Relaxed surfaces of La3Ga5O12 (Ia-3d)

Miller indices refer to the conventional cell with roughly a = 12.7 Å. A slab's termination, or an adsorbate's site, needn't be the most stable one. Unless it was free, the lattice is the bulk crystal's, which may come from another functional.

A (100) slab with Ga3La5O12 beyond the crystal's formula (Ga38La26O96), relaxed in r2SCAN:
160
Lattice="12.6617 0 0 0 12.6617 0 0 0 28.3017" pbc="T T F"
La 6.331 3.165 7.876
La 0 9.496 7.876
O 4.089 2.73 8.21
O 8.573 3.601 8.21
O 2.242 9.061 8.21
O 10.42 9.932 8.21
O 1.89 0.38 8.898
O 10.771 5.951 8.898
O 4.44 6.711 8.898
O 8.221 12.281 8.898
O 11.886 1.661 9.101
O 0.776 4.67 9.101
O 7.107 7.992 9.101
O 5.555 11.001 9.101
Ga 3.218 1.599 9.425
La 9.54 1.568 9.389
Ga 9.444 4.732 9.425
La 3.122 4.763 9.389
Ga 3.113 7.93 9.425
La 9.453 7.899 9.389
La 3.209 11.094 9.389
Ga 9.548 11.063 9.425
Ga 0.099 0.116 9.648
Ga 12.562 6.215 9.648
Ga 6.232 6.447 9.648
Ga 6.43 12.546 9.648
O 6.819 1.828 9.666
O 5.843 4.503 9.666
O 12.174 8.158 9.666
O 0.488 10.834 9.666
O 4.463 0.436 10.129
O 8.198 5.895 10.129
O 1.867 6.767 10.129
O 10.794 12.226 10.129
O 2.536 2.804 10.675
O 10.126 3.527 10.675
O 3.795 9.135 10.675
O 8.867 9.858 10.675
La 0 3.165 10.767
La 6.331 9.496 10.767
Ga 6.331 3.165 10.958
Ga 0 9.496 10.958
O 0.457 0.661 11.412
O 12.205 5.67 11.412
O 5.874 6.992 11.412
O 6.788 12.001 11.412
O 9.08 1.302 11.896
O 3.582 5.029 11.896
O 9.913 7.632 11.896
O 2.749 11.36 11.896
O 5.047 2.557 12.131
O 7.615 3.774 12.131
O 1.284 8.888 12.131
O 11.378 10.105 12.131
Ga 3.144 3.161 12.54
Ga 9.518 3.17 12.54
Ga 3.187 9.491 12.54
Ga 9.474 9.501 12.54
La 11.093 0.043 12.588
La 1.569 6.288 12.588
La 7.899 6.374 12.588
La 4.762 12.619 12.588
Ga 7.958 0.023 12.655
Ga 4.703 6.308 12.655
Ga 11.034 6.354 12.655
Ga 1.628 12.639 12.655
O 11.367 2.559 12.938
O 1.294 3.772 12.938
O 7.625 8.89 12.938
O 5.037 10.103 12.938
O 2.811 1.286 13.218
O 9.85 5.044 13.218
O 3.52 7.617 13.218
O 9.142 11.375 13.218
O 6.745 0.649 13.909
O 5.917 5.682 13.909
O 12.248 6.98 13.909
O 0.414 12.013 13.909
Ga 0 3.165 14.151
La 6.331 3.165 14.151
La 0 9.496 14.151
Ga 6.331 9.496 14.151
O 8.847 2.752 14.392
O 3.815 3.579 14.392
O 10.145 9.083 14.392
O 2.516 9.91 14.392
O 10.783 0.354 15.083
O 1.879 5.977 15.083
O 8.21 6.685 15.083
O 4.452 12.308 15.083
O 0.607 1.871 15.363
O 12.055 4.46 15.363
O 5.724 8.202 15.363
O 6.937 10.79 15.363
Ga 9.473 1.538 15.647
Ga 3.188 4.793 15.647
Ga 9.519 7.869 15.647
Ga 3.142 11.124 15.647
La 3.123 1.597 15.714
La 9.539 4.734 15.714
La 3.208 7.928 15.714
La 9.453 11.065 15.714
Ga 12.657 0.022 15.762
Ga 0.005 6.309 15.762
Ga 6.336 6.353 15.762
Ga 6.326 12.64 15.762
O 5.722 1.882 16.171
O 6.939 4.449 16.171
O 0.608 8.212 16.171
O 12.053 10.78 16.171
O 8.195 0.417 16.406
O 4.467 5.914 16.406
O 10.798 6.747 16.406
O 1.864 12.245 16.406
O 10.157 2.708 16.89
O 2.505 3.622 16.89
O 8.836 9.039 16.89
O 3.826 9.953 16.89
Ga 6.331 3.165 17.344
Ga 0 9.496 17.344
La 0 3.165 17.535
La 6.331 9.496 17.535
O 12.3 0.629 17.627
O 0.361 5.702 17.627
O 6.692 6.96 17.627
O 5.969 12.032 17.627
O 3.601 1.298 18.173
O 9.061 5.033 18.173
O 2.73 7.629 18.173
O 9.932 11.364 18.173
O 7.669 2.678 18.635
O 4.993 3.653 18.635
O 11.324 9.009 18.635
O 1.338 9.984 18.635
Ga 9.612 3.066 18.653
Ga 3.05 3.265 18.653
Ga 9.38 9.397 18.653
Ga 3.281 9.595 18.653
La 1.598 0.044 18.913
Ga 4.764 0.052 18.876
Ga 7.898 6.279 18.876
La 11.064 6.287 18.913
Ga 1.567 6.383 18.876
La 4.733 6.374 18.913
La 7.928 12.618 18.913
Ga 11.095 12.61 18.876
O 1.504 2.39 19.201
O 11.157 3.941 19.201
O 4.827 8.72 19.201
O 7.835 10.272 19.201
O 9.877 1.275 19.404
O 2.785 5.056 19.404
O 9.116 7.606 19.404
O 3.546 11.387 19.404
O 5.895 0.924 20.091
O 6.767 5.407 20.091
O 0.436 7.254 20.091
O 12.226 11.738 20.091
La 6.331 3.165 20.426
La 0 9.496 20.426

A (100) slab with GaLa7O10 beyond the crystal's formula (Ga76La52O190), relaxed in r2SCAN:
318
Lattice="17.9064 0 0 0 17.9064 0 0 0 28.3017" pbc="T T F"
La 2.242 2.201 7.877
La 11.219 2.311 7.863
La 2.197 11.191 7.863
La 11.02 11.316 7.929
O 9.948 0.435 8.213
O 0.349 0.943 8.213
O 4.132 3.485 8.211
O 12.493 4.179 8.209
O 0.955 9.295 8.206
O 9.214 9.887 8.244
O 13.046 12.5 8.225
O 3.519 13.051 8.234
O 5.968 9.865 8.8
O 10.17 15.23 8.807
O 15.045 1.075 8.911
O 7.347 3.392 8.907
O 1.059 6.068 8.894
O 12.363 7.367 8.906
O 16.269 12.356 8.891
O 3.458 16.295 8.873
O 16.181 5.108 9.108
O 8.331 6.187 9.085
O 5.082 7.118 9.131
O 15.138 8.341 9.107
O 17.315 15.135 9.101
O 14.09 16.198 9.118
O 6.263 17.181 9.158
Ga 8.948 13.76 9.281
La 7.82 1.098 9.378
Ga 16.845 1.138 9.43
Ga 5.549 3.301 9.419
La 14.594 3.386 9.394
La 3.358 5.575 9.404
Ga 12.295 5.578 9.44
La 10.053 7.811 9.382
Ga 1.127 7.868 9.41
Ga 7.764 9.996 9.407
La 16.712 10.05 9.389
Ga 14.46 12.287 9.423
Ga 3.391 14.5 9.427
La 12.359 14.61 9.406
La 1.13 16.729 9.401
Ga 10.198 16.957 9.438
La 5.476 12.089 9.519
Ga 8.812 4.491 9.647
Ga 4.562 8.832 9.634
Ga 13.417 8.839 9.647
Ga 17.716 13.417 9.64
Ga 4.531 17.716 9.648
Ga 13.599 0.006 9.676
O 2.847 0.918 9.674
O 12.502 1.686 9.661
O 9.909 2.864 9.669
O 1.637 3.505 9.663
Ga 17.888 4.616 9.65
O 11.764 9.925 9.65
O 3.484 10.572 9.677
O 0.922 11.803 9.659
O 10.618 12.527 9.763
O 5.496 1.57 10.078
O 16.901 2.846 10.127
O 10.591 5.505 10.139
O 2.837 7.925 10.108
O 14.421 10.588 10.139
O 1.694 14.463 10.145
O 7.617 11.625 10.221
O 11.875 16.98 10.186
O 4.78 14.124 10.635
O 5.177 4.611 10.69
O 13.627 5.186 10.685
O 17.714 8.252 10.668
O 8.218 8.704 10.678
O 14.152 13.614 10.703
O 8.813 17.238 10.674
O 17.225 17.709 10.676
La 6.719 6.678 10.767
La 15.653 6.725 10.765
La 15.676 15.668 10.765
La 6.78 15.699 10.889
Ga 2.239 2.212 10.955
Ga 11.212 2.266 10.953
Ga 2.194 11.196 10.963
Ga 11.218 11.206 10.974
O 8.781 14.242 11.255
O 8.166 4.62 11.409
O 17.765 5.263 11.412
O 13.566 8.183 11.411
O 5.245 8.811 11.396
O 17.122 13.569 11.411
O 4.645 17.094 11.423
O 14.251 17.765 11.437
O 7.919 1.617 11.888
O 14.457 2.866 11.906
O 2.863 5.484 11.901
O 10.563 7.935 11.896
O 16.88 10.57 11.897
O 11.827 14.47 11.906
O 1.626 16.886 11.904
O 5.432 11.808 11.967
O 10.724 0.935 12.132
O 0.9 1.756 12.133
O 3.582 2.691 12.126
O 11.679 3.598 12.136
O 1.752 9.85 12.132
O 9.855 10.705 12.122
O 2.712 12.537 12.114
O 12.547 11.676 12.171
Ga 8.971 0.012 12.529
Ga 4.498 4.476 12.544
Ga 13.444 4.507 12.546
Ga 8.931 8.934 12.533
Ga 17.89 8.931 12.534
La 7.849 12.324 12.493
Ga 17.892 17.895 12.541
La 5.607 1.093 12.583
La 16.765 3.399 12.585
La 10.037 5.627 12.584
La 3.4 7.8 12.596
La 14.562 10.045 12.604
Ga 13.458 13.444 12.574
Ga 4.498 13.453 12.568
La 1.094 14.562 12.564
Ga 10.081 14.574 12.552
La 12.367 16.762 12.618
Ga 14.571 1.174 12.671
Ga 7.822 3.314 12.653
Ga 1.165 5.602 12.657
Ga 12.261 7.831 12.656
Ga 5.61 10.094 12.671
Ga 16.764 12.267 12.664
Ga 3.32 16.767 12.659
O 15.188 5.369 12.938
O 5.365 6.222 12.941
O 8.058 7.191 12.948
O 16.157 8.057 12.937
O 6.237 14.331 12.944
O 14.328 15.191 12.939
O 17.023 16.154 12.939
O 7.2 17 12.923
O 16.335 1.078 13.236
O 6.06 3.397 13.224
O 12.355 6.068 13.221
O 1.081 7.365 13.216
O 7.372 10.02 13.209
O 3.411 15.001 13.211
O 10.022 16.331 13.177
O 15.017 12.358 13.257
O 9.683 13.286 13.84
O 3.727 0.166 13.906
O 13.27 0.76 13.927
O 9.12 3.731 13.905
O 0.753 4.299 13.912
O 12.677 9.126 13.915
O 4.302 9.685 13.916
O 0.187 12.686 13.891
Ga 15.669 6.713 14.149
Ga 15.675 15.667 14.133
La 2.238 2.233 14.151
La 11.191 2.259 14.151
Ga 6.714 6.713 14.153
La 2.238 11.192 14.151
La 11.191 11.207 14.151
Ga 6.707 15.667 14.169
O 0.749 0.166 14.396
O 9.113 0.76 14.374
O 13.263 3.731 14.396
O 3.724 4.299 14.39
O 9.706 9.126 14.386
O 0.174 9.685 14.385
O 4.29 12.686 14.411
O 12.7 13.286 14.462
O 7.366 12.358 15.045
O 6.048 1.078 15.065
O 16.323 3.397 15.078
O 10.028 6.068 15.081
O 3.395 7.365 15.086
O 15.011 10.02 15.092
O 1.065 15.001 15.091
O 12.361 16.331 15.125
O 7.195 5.369 15.363
O 17.018 6.222 15.361
O 14.324 7.191 15.354
O 6.226 8.057 15.364
O 16.146 14.331 15.358
O 8.055 15.191 15.362
O 5.36 16.154 15.363
O 15.183 17 15.379
Ga 7.812 1.174 15.631
Ga 14.561 3.314 15.648
Ga 3.312 5.602 15.645
Ga 10.122 7.831 15.645
Ga 16.773 10.094 15.631
Ga 5.619 12.267 15.637
Ga 1.156 16.767 15.643
La 16.776 1.093 15.719
La 5.618 3.399 15.717
La 12.346 5.627 15.718
La 1.077 7.8 15.706
La 7.821 10.045 15.698
Ga 8.925 13.444 15.727
Ga 17.885 13.453 15.734
La 3.383 14.562 15.738
Ga 12.302 14.574 15.75
La 10.016 16.762 15.684
Ga 13.412 0.012 15.773
Ga 8.939 4.507 15.756
Ga 17.885 4.476 15.758
Ga 4.493 8.931 15.768
Ga 13.452 8.934 15.769
La 14.534 12.324 15.809
Ga 4.491 17.895 15.761
O 9.836 11.676 16.131
O 11.659 0.935 16.17
O 3.577 1.756 16.168
O 0.894 2.691 16.175
O 10.704 3.598 16.166
O 2.724 9.85 16.169
O 12.528 10.705 16.18
O 1.764 12.537 16.187
O 16.951 11.808 16.335
O 14.464 1.617 16.413
O 7.926 2.866 16.396
O 1.614 5.484 16.4
O 11.82 7.935 16.406
O 5.503 10.57 16.405
O 10.556 14.47 16.396
O 2.851 16.886 16.398
O 14.217 4.62 16.892
O 4.618 5.263 16.89
O 8.817 8.183 16.89
O 17.138 8.811 16.906
O 5.261 13.569 16.891
O 17.738 17.094 16.879
O 8.132 17.765 16.864
O 13.602 14.242 17.047
Ga 2.237 2.212 17.347
Ga 11.171 2.266 17.349
Ga 2.283 11.196 17.339
Ga 11.165 11.206 17.328
La 15.603 15.699 17.412
La 6.73 6.725 17.537
La 15.664 6.678 17.535
La 6.706 15.668 17.537
O 17.206 4.611 17.612
O 8.756 5.186 17.617
O 4.669 8.252 17.634
O 14.165 8.704 17.624
O 8.231 13.614 17.599
O 13.57 17.238 17.628
O 5.158 17.709 17.626
O 17.603 14.124 17.667
O 14.766 11.625 18.08
O 10.508 16.98 18.115
O 16.887 1.57 18.224
O 5.481 2.846 18.174
O 11.792 5.505 18.163
O 1.64 7.925 18.194
O 7.962 10.588 18.163
O 2.783 14.463 18.157
O 11.765 12.527 18.538
Ga 8.784 0.006 18.625
O 1.63 0.918 18.628
O 9.881 1.686 18.641
O 12.474 2.864 18.632
O 2.84 3.505 18.639
O 0.992 10.572 18.625
O 3.554 11.803 18.642
Ga 13.571 4.491 18.655
Ga 4.495 4.616 18.652
Ga 8.966 8.839 18.655
Ga 17.821 8.832 18.668
O 10.619 9.925 18.651
Ga 4.666 13.417 18.662
Ga 17.852 17.716 18.653
La 16.907 12.089 18.782
Ga 5.538 1.138 18.871
La 14.563 1.098 18.923
Ga 16.834 3.301 18.882
La 7.789 3.386 18.908
La 1.119 5.575 18.897
Ga 10.088 5.578 18.861
La 12.33 7.811 18.919
Ga 3.35 7.868 18.892
La 5.671 10.05 18.913
Ga 14.619 9.996 18.895
Ga 7.923 12.287 18.879
Ga 1.086 14.5 18.874
La 10.024 14.61 18.896
La 3.346 16.729 18.901
Ga 12.185 16.957 18.863
Ga 13.435 13.76 19.021
O 16.12 17.181 19.143
O 6.202 5.108 19.194
O 14.052 6.187 19.216
O 17.301 7.118 19.171
O 7.245 8.341 19.194
O 5.068 15.135 19.2
O 8.293 16.198 19.184
O 7.338 1.075 19.391
O 15.036 3.392 19.394
O 3.418 6.068 19.407
O 10.02 7.367 19.396
O 6.114 12.356 19.41
O 1.019 16.295 19.429
O 16.415 9.865 19.502
O 12.213 15.23 19.494
O 12.435 0.435 20.088
O 4.127 0.943 20.089
O 0.345 3.485 20.09
O 9.89 4.179 20.092
O 3.522 9.295 20.096
O 13.169 9.887 20.058
O 9.337 12.5 20.077
O 0.957 13.051 20.068
La 2.234 2.201 20.425
La 11.164 2.311 20.439
La 2.279 11.191 20.439
La 11.363 11.316 20.372

A (100) slab with Ga3La7O12 beyond the crystal's formula (Ga78La52O192), relaxed in r2SCAN:
322
Lattice="17.9064 0 0 0 17.9064 0 0 0 28.3017" pbc="T T F"
Ga 15.668 6.715 7.596
La 11.176 2.231 7.859
La 2.241 2.25 7.854
La 2.253 11.198 7.859
La 11.189 11.18 7.854
O 9.92 0.345 8.218
O 0.338 0.98 8.21
O 4.128 3.533 8.204
O 12.503 4.133 8.245
O 0.927 9.297 8.245
O 9.302 9.897 8.204
O 13.092 12.449 8.21
O 3.51 13.085 8.218
O 15.031 1.078 8.922
O 7.338 3.407 8.896
O 1.029 6.101 8.883
O 12.401 7.329 8.883
O 6.092 10.023 8.896
O 16.305 12.352 8.922
O 10.031 15.033 8.905
O 3.399 16.303 8.905
O 16.151 5.317 8.994
O 15.185 8.112 8.994
O 8.342 6.195 9.085
O 5.087 7.235 9.085
O 7.234 14.055 9.105
O 17.278 15.168 9.108
O 14.058 16.168 9.108
O 6.196 17.281 9.105
La 7.787 1.096 9.374
Ga 16.838 1.192 9.409
Ga 5.539 3.332 9.416
La 14.51 3.336 9.424
La 3.367 5.637 9.369
La 10.063 7.793 9.369
Ga 7.891 10.098 9.416
La 16.826 10.094 9.424
Ga 14.498 12.238 9.409
La 5.643 12.334 9.374
Ga 3.327 14.505 9.428
La 12.335 14.568 9.383
La 1.095 16.768 9.383
Ga 10.103 16.832 9.428
Ga 12.297 5.545 9.455
Ga 1.133 7.885 9.455
Ga 8.797 4.478 9.63
Ga 17.875 4.659 9.614
Ga 13.461 8.771 9.614
Ga 4.632 8.952 9.63
Ga 17.772 13.457 9.645
Ga 8.951 13.574 9.639
Ga 4.479 17.763 9.639
Ga 13.564 17.879 9.645
O 2.829 0.96 9.665
O 12.484 1.646 9.671
O 9.901 2.842 9.665
O 1.633 3.549 9.659
O 11.797 9.88 9.659
O 3.528 10.588 9.665
O 0.946 11.784 9.671
O 10.6 12.47 9.665
O 16.854 2.969 10.018
O 14.482 10.46 10.018
O 5.484 1.632 10.127
O 10.595 5.502 10.142
O 2.835 7.928 10.142
O 7.946 11.798 10.127
O 1.623 14.448 10.133
O 11.807 16.888 10.133
O 5.164 4.671 10.662
O 13.641 5.185 10.714
La 6.715 6.715 10.724
O 17.695 8.245 10.714
O 8.266 8.758 10.662
O 14.137 13.565 10.674
O 4.667 14.13 10.673
O 8.763 17.206 10.673
O 17.199 17.771 10.674
La 6.715 15.668 10.762
La 15.668 15.668 10.762
Ga 2.235 2.259 10.947
Ga 11.195 11.171 10.947
Ga 11.18 2.233 10.958
La 15.668 6.715 10.973
Ga 2.25 11.196 10.958
O 8.165 4.623 11.4
O 17.725 5.267 11.396
O 13.611 8.163 11.396
O 5.265 8.806 11.4
O 17.122 13.578 11.412
O 8.814 14.214 11.408
O 4.616 17.122 11.408
O 14.214 17.759 11.412
O 7.929 1.612 11.891
O 14.464 2.861 11.908
O 2.846 5.497 11.887
O 10.584 7.933 11.887
O 16.872 10.569 11.908
O 5.501 11.818 11.891
O 11.822 14.436 11.896
O 1.608 16.9 11.896
O 10.712 0.893 12.134
O 0.879 1.795 12.12
O 3.57 2.722 12.136
O 11.675 3.571 12.134
O 1.755 9.858 12.134
O 9.859 10.708 12.136
O 12.551 11.635 12.12
O 2.717 12.536 12.134
Ga 4.487 4.486 12.522
Ga 8.943 8.944 12.522
Ga 13.451 13.434 12.537
Ga 4.489 13.454 12.534
Ga 8.941 17.882 12.534
Ga 17.885 17.902 12.537
La 5.617 1.078 12.573
Ga 7.816 3.311 12.64
La 16.779 3.377 12.608
Ga 13.433 4.481 12.57
Ga 1.153 5.612 12.642
La 10.039 5.616 12.573
La 3.391 7.814 12.573
Ga 12.277 7.818 12.642
Ga 17.904 8.948 12.57
Ga 5.614 10.119 12.64
La 14.557 10.052 12.608
La 7.813 12.352 12.573
La 1.08 14.58 12.589
La 12.35 16.756 12.589
Ga 14.561 1.153 12.661
Ga 16.775 12.277 12.661
Ga 10.123 14.553 12.653
Ga 3.307 16.783 12.653
O 5.36 6.231 12.899
O 8.07 7.199 12.899
O 6.228 14.325 12.941
O 14.328 15.173 12.931
O 17.009 16.163 12.931
O 7.201 17.011 12.941
O 15.19 5.366 13.002
O 16.146 8.064 13.002
O 16.324 1.08 13.226
O 6.053 3.402 13.213
O 12.363 6.06 13.22
O 1.066 7.37 13.22
O 7.377 10.027 13.213
O 15.012 12.35 13.226
O 3.398 15.02 13.217
O 10.032 16.316 13.217
O 3.725 0.179 13.911
O 13.259 0.744 13.911
O 9.122 3.721 13.896
O 0.74 4.319 13.903
O 12.69 9.111 13.903
O 4.308 9.709 13.896
O 0.17 12.686 13.911
O 9.705 13.251 13.911
Ga 6.715 6.715 14.077
Ga 15.668 15.668 14.148
La 2.238 2.237 14.151
La 11.191 2.225 14.151
Ga 15.668 6.715 14.225
La 2.238 11.205 14.151
La 11.191 11.192 14.151
Ga 6.715 15.668 14.154
O 0.752 0.179 14.39
O 9.124 0.744 14.39
O 13.261 3.721 14.406
O 3.736 4.319 14.398
O 9.693 9.111 14.398
O 0.169 9.709 14.406
O 4.306 12.686 14.39
O 12.678 13.251 14.39
O 6.059 1.08 15.076
O 16.33 3.402 15.088
O 10.02 6.06 15.081
O 3.41 7.37 15.081
O 15.006 10.027 15.088
O 7.371 12.35 15.076
O 1.078 15.02 15.085
O 12.351 16.316 15.085
O 7.193 5.366 15.3
O 6.237 8.064 15.3
O 17.023 6.231 15.403
O 14.313 7.199 15.403
O 16.154 14.325 15.361
O 8.055 15.173 15.371
O 5.374 16.163 15.371
O 15.182 17.011 15.361
Ga 7.821 1.153 15.641
Ga 5.608 12.277 15.641
Ga 12.26 14.553 15.649
Ga 1.169 16.783 15.649
La 16.766 1.078 15.728
Ga 14.567 3.311 15.662
La 5.604 3.377 15.693
Ga 8.95 4.481 15.731
Ga 3.324 5.612 15.659
La 12.344 5.616 15.729
La 1.085 7.814 15.729
Ga 10.106 7.818 15.659
Ga 4.479 8.948 15.731
La 7.826 10.052 15.693
Ga 16.769 10.119 15.662
La 14.57 12.352 15.728
La 3.397 14.58 15.713
La 10.033 16.756 15.713
Ga 17.896 4.486 15.78
Ga 13.44 8.944 15.78
Ga 8.932 13.434 15.765
Ga 17.894 13.454 15.767
Ga 4.498 17.902 15.765
Ga 13.442 17.882 15.767
O 11.67 0.893 16.168
O 3.598 1.795 16.182
O 0.906 2.722 16.165
O 10.708 3.571 16.167
O 2.722 9.858 16.167
O 12.524 10.708 16.165
O 9.832 11.635 16.182
O 1.759 12.536 16.168
O 14.454 1.612 16.411
O 7.919 2.861 16.394
O 1.631 5.497 16.414
O 11.799 7.933 16.414
O 5.511 10.569 16.394
O 16.882 11.818 16.411
O 10.561 14.436 16.406
O 2.869 16.9 16.406
O 14.218 4.623 16.902
O 4.658 5.267 16.905
O 8.772 8.163 16.905
O 17.118 8.806 16.902
O 5.261 13.578 16.89
O 13.569 14.214 16.894
O 17.767 17.122 16.894
O 8.169 17.759 16.89
Ga 11.203 2.233 17.344
La 6.715 6.715 17.328
Ga 2.227 11.196 17.344
Ga 2.242 2.259 17.355
Ga 11.188 11.171 17.355
La 6.715 15.668 17.54
La 15.668 15.668 17.54
O 17.219 4.671 17.64
O 8.742 5.185 17.587
La 15.668 6.715 17.578
O 4.688 8.245 17.587
O 14.117 8.758 17.64
O 8.246 13.565 17.628
O 17.716 14.13 17.629
O 13.62 17.206 17.629
O 5.184 17.771 17.628
O 16.899 1.632 18.174
O 11.788 5.502 18.16
O 1.642 7.928 18.16
O 14.437 11.798 18.174
O 2.854 14.448 18.169
O 10.576 16.888 18.169
O 5.529 2.969 18.284
O 7.9 10.46 18.284
O 1.647 0.96 18.637
O 9.899 1.646 18.63
O 12.482 2.842 18.637
O 2.844 3.549 18.642
O 10.586 9.88 18.642
O 0.948 10.588 18.637
O 3.531 11.784 18.63
O 11.783 12.47 18.637
Ga 13.586 4.478 18.672
Ga 4.508 4.659 18.688
Ga 8.922 8.771 18.688
Ga 17.751 8.952 18.672
Ga 4.611 13.457 18.657
Ga 13.432 13.574 18.663
Ga 17.904 17.763 18.663
Ga 8.819 17.879 18.657
Ga 10.086 5.545 18.846
Ga 3.344 7.885 18.846
La 14.596 1.096 18.928
Ga 5.545 1.192 18.893
La 7.873 3.336 18.878
Ga 16.844 3.332 18.886
La 1.109 5.637 18.933
La 12.32 7.793 18.933
La 5.557 10.094 18.878
Ga 14.492 10.098 18.886
Ga 7.885 12.238 18.893
La 16.74 12.334 18.928
Ga 1.15 14.505 18.873
La 10.048 14.568 18.919
La 3.382 16.768 18.919
Ga 12.28 16.832 18.873
O 14.041 6.195 19.217
O 17.296 7.235 19.217
O 15.149 14.055 19.197
O 5.105 15.168 19.193
O 8.325 16.168 19.193
O 16.187 17.281 19.197
O 6.232 5.317 19.308
O 7.198 8.112 19.308
O 7.352 1.078 19.38
O 15.045 3.407 19.406
O 3.448 6.101 19.419
O 9.982 7.329 19.419
O 16.291 10.023 19.406
O 6.078 12.352 19.38
O 12.352 15.033 19.397
O 1.078 16.303 19.397
O 12.463 0.345 20.084
O 4.138 0.98 20.092
O 0.348 3.533 20.098
O 9.88 4.133 20.056
O 3.55 9.297 20.056
O 13.081 9.897 20.098
O 9.291 12.449 20.092
O 0.967 13.085 20.084
La 11.207 2.231 20.443
La 2.236 2.25 20.447
La 2.223 11.198 20.443
La 11.194 11.18 20.447
Ga 6.715 6.715 20.705

A (100) slab with La2 beyond the crystal's formula (Ga40La26O96, net moment 1.8 μB), relaxed in r2SCAN:
162
Lattice="12.6617 0 0 0 12.6617 0 0 0 28.3017" pbc="T T F"
Ga 6.331 9.496 7.597
La 6.331 3.165 7.85
La 0 9.496 7.799
O 4.106 2.72 8.204
O 8.556 3.611 8.204
O 2.288 9.088 8.249
O 10.374 9.904 8.249
O 1.914 0.389 8.935
O 10.747 5.942 8.935
O 4.459 6.733 8.89
O 8.203 12.26 8.89
O 6.969 8.161 8.997
O 5.692 10.831 8.997
O 11.866 1.654 9.098
O 0.795 4.676 9.098
Ga 3.268 1.574 9.41
La 9.531 1.571 9.368
La 3.131 4.759 9.368
Ga 9.393 4.757 9.41
Ga 3.125 7.939 9.449
La 9.553 7.928 9.402
La 3.109 11.065 9.402
Ga 9.536 11.054 9.449
Ga 0.086 0.088 9.602
Ga 12.576 6.243 9.602
Ga 6.225 6.479 9.622
Ga 6.437 12.513 9.622
O 6.825 1.825 9.657
O 5.837 4.506 9.657
O 12.158 8.174 9.697
O 0.504 10.819 9.697
O 4.534 0.329 10.02
O 8.128 6.002 10.02
O 1.898 6.763 10.144
O 10.764 12.23 10.144
O 2.584 2.782 10.66
La 0 3.165 10.714
O 10.077 3.549 10.66
O 3.821 9.143 10.715
O 8.84 9.85 10.715
Ga 6.331 3.165 10.937
Ga 0 9.496 10.965
La 6.331 9.496 10.971
O 0.443 0.655 11.386
O 12.219 5.676 11.386
O 5.898 7.012 11.404
O 6.763 11.98 11.404
O 9.053 1.305 11.891
O 3.609 5.025 11.891
O 9.903 7.622 11.906
O 2.759 11.37 11.906
O 5.058 2.527 12.12
O 7.603 3.804 12.12
O 1.294 8.889 12.15
O 11.368 10.104 12.15
Ga 3.154 3.16 12.519
Ga 9.507 3.171 12.519
La 11.084 0.038 12.567
La 1.577 6.293 12.567
Ga 11.049 6.341 12.634
La 7.909 6.361 12.598
Ga 3.174 9.49 12.567
Ga 9.488 9.503 12.567
La 4.753 12.632 12.598
Ga 1.613 12.651 12.634
Ga 7.945 0.021 12.651
Ga 4.717 6.309 12.651
O 11.357 2.559 12.889
O 1.305 3.772 12.889
O 7.621 8.88 13.007
O 5.041 10.113 13.007
O 2.809 1.288 13.213
O 9.852 5.043 13.213
O 3.54 7.615 13.226
O 9.122 11.378 13.226
O 6.733 0.647 13.91
O 5.929 5.684 13.91
O 12.251 6.977 13.894
O 0.411 12.016 13.894
Ga 0 3.165 14.071
La 6.331 3.165 14.151
La 0 9.496 14.151
Ga 6.331 9.496 14.23
O 8.849 2.763 14.392
O 3.813 3.568 14.392
O 10.142 9.086 14.408
O 2.52 9.907 14.408
O 10.78 0.375 15.076
O 1.881 5.956 15.076
O 8.208 6.687 15.088
O 4.453 12.306 15.088
O 0.616 1.875 15.294
O 12.045 4.456 15.294
O 5.724 8.192 15.413
O 6.937 10.801 15.413
Ga 12.655 0.008 15.735
La 3.136 1.587 15.703
Ga 9.475 1.551 15.651
La 9.526 4.744 15.703
Ga 3.187 4.779 15.651
Ga 0.006 6.323 15.735
La 3.203 7.919 15.734
Ga 9.507 7.883 15.668
Ga 3.155 11.109 15.668
La 9.458 11.074 15.734
Ga 6.337 6.342 15.782
Ga 6.325 12.651 15.782
O 5.692 1.893 16.182
O 6.969 4.438 16.182
O 0.607 8.203 16.152
O 12.054 10.79 16.152
O 8.191 0.444 16.411
O 4.471 5.887 16.411
O 10.788 6.737 16.396
O 1.874 12.255 16.396
O 10.178 2.733 16.897
O 2.484 3.598 16.897
O 8.841 9.053 16.915
O 3.821 9.939 16.915
La 0 3.165 17.331
Ga 0 9.496 17.337
Ga 6.331 3.165 17.365
O 12.308 0.656 17.587
O 0.353 5.675 17.587
O 6.715 6.912 17.641
La 6.331 9.496 17.587
O 5.947 12.081 17.641
O 2.734 7.598 18.158
O 9.928 11.394 18.158
O 3.494 1.369 18.282
O 9.168 4.962 18.282
O 7.671 2.672 18.645
O 4.99 3.659 18.645
O 11.339 8.992 18.605
O 1.322 10 18.605
Ga 9.645 3.059 18.679
Ga 3.017 3.272 18.679
Ga 9.409 9.41 18.699
Ga 3.253 9.582 18.699
Ga 4.74 0.103 18.892
Ga 7.922 6.228 18.892
Ga 1.558 6.371 18.852
La 4.737 6.365 18.934
La 11.093 6.388 18.899
La 1.569 12.605 18.899
La 7.925 12.627 18.934
Ga 11.104 12.622 18.852
O 4.82 8.701 19.203
O 7.842 10.292 19.203
O 1.335 2.527 19.304
O 11.327 3.804 19.304
O 9.898 1.294 19.411
O 2.763 5.037 19.411
O 9.107 7.582 19.366
O 3.555 11.411 19.366
O 5.886 0.94 20.097
O 6.776 5.391 20.097
O 0.408 7.208 20.052
O 12.254 11.784 20.052
La 6.331 3.165 20.452
La 0 9.496 20.502
Ga 0 3.165 20.705
